Relaxed surfaces of Hf3MnN (Cmcm)

Miller indices refer to the conventional cell with roughly a = 3.2 Å, b = 11.3 Å, c = 8.6 Å. A slab's termination, or an adsorbate's site, needn't be the most stable one. Unless it was free, the lattice is the bulk crystal's, which may come from another functional.

A (130) slab (30 Hf, 10 Mn and 10 N atoms), relaxed in r2SCAN:
50
Lattice="7.54 0 0 0 8.803 0 0 0 26.0485" pbc="T T F"
Mn 2.347 6.602 7.365
Hf 5.078 6.602 7.889
Hf 0.101 4.882 7.983
Hf 0.101 8.322 7.983
N 5.541 0.003 8.132
N 5.541 4.398 8.132
Hf 3.423 0.384 8.387
Mn 1.227 2.201 8.352
Hf 3.423 4.018 8.387
Hf 5.996 2.201 8.603
Mn 0.222 6.602 9.964
Hf 2.979 6.602 10.146
Hf 5.622 4.884 10.412
Hf 5.622 8.321 10.412
N 3.38 0.009 10.528
N 3.38 4.393 10.528
Hf 1.173 0.487 10.766
Hf 1.173 3.915 10.766
Hf 3.803 2.201 10.851
Mn 6.523 2.201 11.252
Hf 0.823 6.602 12.643
Mn 5.564 6.602 12.595
Hf 3.454 4.807 12.72
Hf 3.454 8.397 12.72
N 1.298 0 13.025
N 1.298 4.402 13.025
Hf 6.683 0.404 13.328
Hf 6.683 3.998 13.328
Hf 1.775 2.201 13.406
Mn 4.576 2.201 13.451
Mn 3.613 6.602 14.798
Hf 6.331 6.602 15.196
Hf 1.424 4.889 15.283
Hf 1.424 8.316 15.283
N 6.756 4.411 15.519
N 6.756 8.794 15.519
Hf 4.513 0.485 15.637
Hf 4.513 3.917 15.637
Hf 7.157 2.201 15.902
Mn 2.371 2.201 16.087
Hf 4.14 6.602 17.445
Hf 6.713 4.785 17.661
Mn 1.369 6.602 17.698
Hf 6.713 8.42 17.661
N 4.595 4.405 17.917
N 4.595 8.799 17.917
Hf 2.497 0.481 18.067
Hf 2.497 3.92 18.067
Hf 5.061 2.201 18.161
Mn 0.249 2.201 18.679

A (011) slab (18 Hf, 6 Mn and 6 N atoms), relaxed in r2SCAN:
30
Lattice="3.234 0 0 0 14.5181 0 0 0 24.8605" pbc="T T F"
Hf 1.617 3.743 7.594
Hf 0 1.145 7.809
Hf 1.617 7.677 8.555
Mn 0 12.981 8.84
Mn 0 5.488 8.877
N 0 9.165 8.931
N 1.617 2.02 8.976
Hf 1.617 10.587 9.508
Hf 0 2.962 10.211
Hf 1.617 0.25 10.408
Hf 1.617 5.626 11.114
Hf 0 8.316 11.098
Hf 0 12.344 11.757
N 0 6.511 12.43
Mn 1.617 10.141 12.381
N 1.617 13.77 12.431
Mn 1.617 2.882 12.479
Hf 0 0.678 13.105
Hf 1.617 7.397 13.745
Hf 0 4.707 13.762
Hf 1.617 12.773 14.454
Hf 0 10.061 14.649
Hf 1.617 2.436 15.352
N 0 3.858 15.928
N 1.617 11.003 15.884
Mn 0 0.042 16.023
Mn 0 7.535 15.981
Hf 1.617 5.346 16.305
Hf 0 11.876 17.052
Hf 1.617 9.279 17.265

A (110) slab (24 Hf, 8 Mn and 8 N atoms), relaxed in r2SCAN:
40
Lattice="5.9946 0 0 0 8.803 0 0 0 26.6433" pbc="T T F"
Mn 2.244 2.201 7.656
Hf 1.047 4.919 7.768
Hf 1.047 8.286 7.768
Hf 4.526 6.602 8.579
N 5.225 4.461 8.71
N 5.225 8.744 8.71
Hf 5.688 2.201 8.858
Mn 2 6.602 9.42
Hf 3.271 0.455 9.743
Hf 3.271 3.947 9.743
Hf 0.183 4.89 10.702
Hf 0.183 8.315 10.702
Mn 1.413 2.201 10.992
Hf 3.67 6.602 11.564
Hf 4.763 2.201 11.835
N 4.245 4.408 11.751
N 4.245 8.796 11.751
Mn 1.101 6.602 12.733
Hf 2.386 0.422 12.902
Hf 2.386 3.98 12.902
Hf 5.242 4.823 13.74
Hf 5.242 8.382 13.74
Mn 0.533 2.201 13.911
Hf 2.867 6.602 14.807
N 3.383 0.007 14.891
N 3.383 4.395 14.891
Hf 3.958 2.201 15.079
Mn 0.222 6.602 15.65
Hf 1.452 0.488 15.941
Hf 1.452 3.913 15.941
Hf 4.358 4.856 16.899
Hf 4.358 8.349 16.899
Mn 5.63 2.201 17.224
Hf 1.943 6.602 17.785
N 2.405 0.059 17.933
N 2.405 4.343 17.933
Hf 3.103 2.201 18.064
Hf 0.588 0.516 18.875
Hf 0.588 3.886 18.875
Mn 5.385 6.602 18.985

A (001) slab (12 Hf, 4 Mn and 4 N atoms, net moment 1 μB), relaxed in r2SCAN with the first 10 atoms held:
20
Lattice="3.234 0 0 1.617 5.7724 0 0 0 30.8187" pbc="T T F"
Mn 3.234 2.958 11.902
Hf 1.617 5.245 11.902
Hf 1.617 1.507 13.689
N 0 0 14.102
Hf 3.234 4.265 14.516
Hf 3.234 0.528 16.303
Mn 1.617 2.814 16.303
Hf 3.234 4.265 18.09
N 0 0 18.504
Hf 1.617 1.507 18.917
Mn 1.617 2.84 7.384
Hf 3.234 0.426 7.593
Hf 3.234 4.237 9.319
N 3.234 0.004 9.72
Hf 1.617 1.499 10.106
Hf 1.617 5.233 20.675
Mn 3.234 2.906 20.755
Hf 1.617 1.425 22.519
N 1.617 5.691 22.985
Hf 3.234 4.252 23.176

A (023) slab (30 Hf, 10 Mn and 10 N atoms, net moment 0.9 μB), relaxed in r2SCAN with the first 16 atoms held:
50
Lattice="3.234 0 0 1.617 19.4262 0 0 0 27.3923" pbc="T T F"
N 1.617 13.443 12.045
Mn 3.234 9.937 12.732
Hf 1.617 0.63 12.938
Hf 1.617 4.772 13.038
Hf 3.234 14.599 13.096
N 3.234 6.302 13.353
Hf 1.617 17.432 13.609
Hf 1.617 7.833 13.667
Hf 1.617 11.975 13.768
Mn 3.234 2.668 13.974
N 3.234 18.588 14.661
Mn 1.617 15.082 15.347
Hf 3.234 5.775 15.554
Hf 3.234 0.318 15.712
Hf 3.234 9.917 15.654
N 1.617 11.448 15.969
Mn 1.617 19.103 7.3
Hf 3.234 9.706 7.77
Hf 3.234 4.165 8.045
Hf 3.234 13.873 8.027
N 1.617 15.414 8.118
Hf 3.234 16.915 8.432
Hf 1.617 7.143 8.471
Hf 1.617 1.651 8.604
Mn 1.617 11.73 8.704
N 3.234 8.293 9.436
Mn 1.617 4.801 10.056
Hf 1.617 14.966 10.388
Hf 1.617 19.012 10.411
Hf 1.617 9.46 10.482
N 1.617 1.149 10.752
Hf 3.234 12.304 10.936
Hf 3.234 2.713 11.052
Hf 3.234 6.828 11.175
Mn 3.234 16.978 11.37
Hf 1.617 3.135 16.211
Hf 3.234 13.001 16.304
Hf 3.234 17.108 16.328
Mn 1.617 7.769 16.661
N 3.234 4.276 17.279
Mn 1.617 0.86 17.934
Hf 1.617 10.909 18.161
Hf 1.617 5.4 18.266
Hf 1.617 15.165 18.27
N 3.234 16.662 18.593
Hf 1.617 18.207 18.683
Hf 3.234 2.797 18.909
Hf 3.234 8.302 18.978
Mn 3.234 13.026 19.367
N 1.617 9.391 19.506
